Relaxed point defects in HgCd2S3 (Cc)

Each is one defect in a periodic cell, named by the atoms that it adds and removes. Nearby atoms may have rearranged, and its site needn't be the most stable one. Unless it was free, the lattice is the bulk crystal's, which may come from another functional.

One Hg vacancy (Cd20Hg9S30), relaxed in r2SCAN+rVV10:
59
Lattice="-9.5843 0 6.7759 -8.3714 6.2182 -6.7745 -26.327 0 -6.7731" pbc="T T T"
Hg -28.839 5.093 -10.261
Hg -35.889 5.297 -9.586
S -29.95 3.02 -9.297
S -33.446 5.143 -9.35
S -26.409 5.152 -9.311
Cd -33.453 5.135 -6.81
Cd -19.15 5.204 -6.769
Cd -22.864 3.024 -6.72
Cd -29.771 3.148 -6.738
Cd -26.452 5.213 -6.73
Cd -40.766 5.362 -6.735
S -24.161 1.067 -5.981
S -27.419 3.056 -6.002
S -20.418 3.165 -5.963
S -38.314 5.204 -6.012
S -23.986 5.217 -6.041
S -34.707 3.071 -5.945
S -31.099 5.17 -5.918
S -16.779 5.194 -5.833
Cd -31.208 0.931 -3.452
Cd -23.982 1.084 -3.524
Cd -27.541 3.138 -3.546
Cd -34.479 3.482 -3.505
Hg -24.179 5.057 -3.538
Cd -16.724 0.929 -3.416
Cd -20.429 3.014 -3.426
Cd -5.983 3.014 -3.446
Cd -13.242 3.159 -3.379
Hg -31.05 5.185 -3.351
Hg -16.983 5.197 -3.293
S -18.026 2.928 -2.666
S -21.742 5.033 -2.666
S -21.625 0.962 -2.558
S -7.23 1.009 -2.56
S -28.822 1.132 -2.554
S -14.35 1.039 -2.529
S -25.234 3.035 -2.457
S -32.273 3.057 -2.518
S -10.825 3.128 -2.527
S -28.662 5.211 -2.521
S -14.483 5.178 -2.521
Cd -17.936 3.227 -0.171
Cd -21.476 5.212 -0.175
Hg -7.083 0.949 -0.02
Hg -21.568 1.061 -0.008
Cd -10.806 3.093 0.033
S -18.919 5.635 -0.035
Hg -28.706 1.142 0.076
Hg -14.336 1.103 0.067
Cd -25.097 3.151 0.073
S -26.271 1.001 0.816
S -4.701 1.035 0.807
S -19.135 1.202 0.816
S -15.587 3.191 0.812
S -22.678 3.214 0.861
S -11.926 1.038 0.975
Cd -19.187 1.089 3.341
Cd -12.058 0.869 3.522
S -9.962 0.506 5.034

Na in place of one Cd atom (Cd15Hg8NaS24, charge +1), loosely relaxed in r2SCAN+rVV10:
48
Lattice="5.9931 -6.2182 -6.7756 5.9931 6.2182 -6.7756 8.3714 -6.2182 6.7745" pbc="T T T"
Cd 14.369 -3.033 -10.12
Hg 10.83 -1.227 -9.659
S 13.266 -0.913 -9.381
S 9.592 1.033 -9.344
S 9.44 -3.24 -9.183
Cd 13.309 -0.861 -6.894
Hg 13.255 -5.162 -6.758
Hg 9.476 1.048 -6.782
Cd 9.807 -3.039 -6.658
Cd 6.063 -1.1 -6.735
Cd 6.037 3.22 -6.726
S 12.236 -2.969 -6.014
S 11.953 1.04 -5.977
S 15.691 -5.172 -5.915
S 8.439 -1.079 -5.881
S 8.433 3.191 -5.902
S 9.256 -5.177 -5.288
Na 6.732 -5.237 -4.376
Hg 11.867 -7.187 -3.494
Cd 11.868 -3.132 -3.524
Cd 11.829 1.029 -3.483
Cd 15.452 -9.176 -3.364
S 10.25 -5.168 -3.439
Cd 15.572 -5.202 -3.388
Hg 8.288 -1.147 -3.253
Cd 4.862 1.036 -3.282
Cd 4.756 -2.977 -3.136
S 7.192 -3.276 -2.627
S 7.254 1.067 -2.552
S 10.795 -9.303 -2.521
S 14.244 -7.17 -2.484
S 14.208 -3.244 -2.476
S 10.791 -1.067 -2.523
S 3.491 -0.931 -2.418
Hg 13.727 -11.426 -0.399
Cd 7.291 -3.274 -0.148
Cd 10.856 -9.312 0.009
Cd 10.869 -1.027 0.008
Cd 3.853 -1.088 0.099
Hg 10.914 -5.17 0.66
S 6.272 -1.149 0.752
S 9.65 -7.272 0.889
S 13.359 -5.167 0.928
S 9.638 -3.07 0.864
S 13.239 -9.349 0.98
S 13.233 -0.985 1.018
Hg 9.449 -7.456 3.479
S 8.329 -5.169 4.032

Na in place of one Cd atom (Cd31Hg16NaS48, charge -1), relaxed in r2SCAN+rVV10:
96
Lattice="14.3645 0 -0.0011 -2.402 12.4365 6.7753 -2.402 -12.4365 6.7753" pbc="T T T"
S 5.978 -1.074 0.843
S 13.147 -1.032 0.838
S 2.457 1.042 0.776
S 9.571 1.043 0.86
Cd -1.206 -5.189 3.402
Cd 5.979 -5.185 3.379
Cd 2.39 -3.126 3.404
Cd 9.577 -3.125 3.383
Hg -1.118 -1.066 3.407
Hg 5.975 -0.991 3.419
Na 2.353 1.041 3.385
Cd 9.565 1.02 3.394
Cd 6.02 3.125 3.399
Cd 13.145 3.137 3.396
Hg 2.356 5.096 3.419
Hg 9.579 5.208 3.378
S 4.812 -7.256 4.248
S 1.185 -5.199 4.229
S 8.369 -5.187 4.217
S 4.791 -3.131 4.234
S 11.945 -3.142 4.242
S 8.408 -1.059 4.248
S 11.961 1.033 4.195
S 4.842 1.081 4.219
S 8.407 3.108 4.245
S 4.797 5.19 4.236
S 1.199 7.271 4.214
S 8.354 7.285 4.219
S 11.989 -7.269 4.253
S 1.204 -1.124 4.294
S 1.105 3.141 4.297
S 11.966 5.218 4.251
Hg -2.365 1.038 6.74
Hg 4.808 1.049 6.713
Hg -2.316 -11.4 6.805
Hg 4.743 -11.403 6.801
Cd 1.192 -9.326 6.752
Cd 8.373 -9.334 6.783
Cd -2.402 -7.272 6.793
Cd 4.776 -7.24 6.776
Hg 1.186 -5.182 6.777
Hg 8.386 -5.163 6.771
Cd -2.395 -3.117 6.769
Cd 4.781 -3.094 6.762
Cd 1.179 -1.055 6.782
Cd 8.378 -1.025 6.776
Cd 1.188 3.126 6.785
Cd 8.387 3.098 6.776
Cd -2.401 5.19 6.781
Cd 4.766 5.168 6.765
Hg 1.186 7.28 6.754
Hg 8.387 7.252 6.774
Cd -2.401 9.349 6.785
Cd 4.788 9.313 6.777
Cd 1.184 11.406 6.757
Cd 8.359 11.412 6.792
S 3.578 -9.288 7.632
S 10.748 -9.325 7.631
S -0.01 -7.267 7.623
S 7.17 -7.258 7.601
S 3.603 -5.166 7.628
S 10.786 -5.187 7.637
S -0.024 -3.11 7.649
S 7.166 -3.084 7.631
S 3.585 -1.032 7.612
S 10.772 -1.047 7.604
S 0.021 1.035 7.645
S 3.577 3.116 7.643
S 10.773 3.122 7.624
S -0.015 5.195 7.622
S 7.166 5.163 7.602
S 3.599 7.245 7.626
S 10.786 7.264 7.64
S -0.017 9.348 7.638
S 7.169 9.338 7.628
S 7.205 1.038 7.65
Cd -3.593 -5.165 10.173
Cd 3.559 -5.179 10.158
Cd 0.007 -3.118 10.167
Cd 7.18 -3.098 10.163
Hg -3.598 -1.012 10.162
Hg 3.588 -1.025 10.152
Cd -0.02 1.024 10.169
Cd 7.158 1.031 10.173
Cd -3.594 3.097 10.157
Cd 3.58 3.104 10.165
Hg 0.009 5.173 10.16
Hg 7.189 5.161 10.158
S 2.384 -3.115 11.023
S 9.558 -3.112 11.022
S -1.187 -1.056 11
S 5.986 -1.039 11.034
S 2.37 1.049 11.013
S 9.542 1.055 10.997
S -1.208 3.096 10.995
S 5.959 3.09 11.026

One Cd vacancy (Cd19Hg10S30), relaxed in r2SCAN+rVV10:
59
Lattice="-9.5843 0 6.7759 -8.3714 6.2182 -6.7745 -26.327 0 -6.7731" pbc="T T T"
Hg -28.799 5.304 -10.319
Hg -35.706 5.13 -9.899
S -26.42 5.203 -9.359
S -33.34 5.371 -9.361
S -29.89 3.143 -9.344
Hg -26.873 0.984 -6.919
Cd -33.523 5.193 -6.895
Cd -19.024 5.283 -6.872
Cd -29.881 3.141 -6.818
Cd -11.923 5.134 -6.817
Cd -26.263 5.161 -6.839
Cd -40.576 5.222 -6.657
Cd -22.635 3.081 -6.644
S -20.188 3.205 -6.063
S -38.136 5.095 -6.086
S -16.665 5.185 -5.968
S -34.647 3.112 -5.926
S -27.502 3.156 -5.899
S -23.927 5.141 -5.9
S -31.171 5.09 -5.845
S -9.574 5.102 -5.839
S -23.279 1.038 -5.188
Cd -20.475 3.093 -3.564
Cd -31.169 1.018 -3.401
Cd -16.767 1.018 -3.414
S -22.091 1.05 -3.45
Cd -34.764 3.145 -3.401
Cd -5.997 3.233 -3.36
Hg -16.828 5.053 -3.438
Cd -27.413 3.042 -3.318
Cd -13.231 3.191 -3.298
Hg -24.118 5.033 -3.254
Hg -31.147 5.088 -3.198
S -28.761 1.01 -2.631
S -7.14 1.082 -2.6
S -25.044 2.861 -2.606
S -18.104 3.025 -2.583
S -10.79 3.057 -2.614
S -28.665 5.172 -2.624
S -21.563 5.159 -2.566
S -14.385 1.047 -2.542
S -32.408 3.028 -2.421
S -14.451 5.231 -2.432
Hg -28.677 1.049 -0.084
Cd -10.667 2.992 -0.084
Cd -25.173 3.072 -0.143
Cd -17.917 3.146 -0.063
Hg -14.408 1.029 0.042
Hg -7.076 1.064 -0.048
Hg -21.627 1.014 0.632
S -26.293 1.025 0.848
S -19.123 1.032 0.761
S -11.953 1.023 0.825
S -4.69 1.03 0.837
S -15.559 3.162 0.848
S -22.809 3.169 0.903
Cd -19.095 1.034 3.32
Cd -12.027 1.028 3.355
S -9.59 1.02 4.194
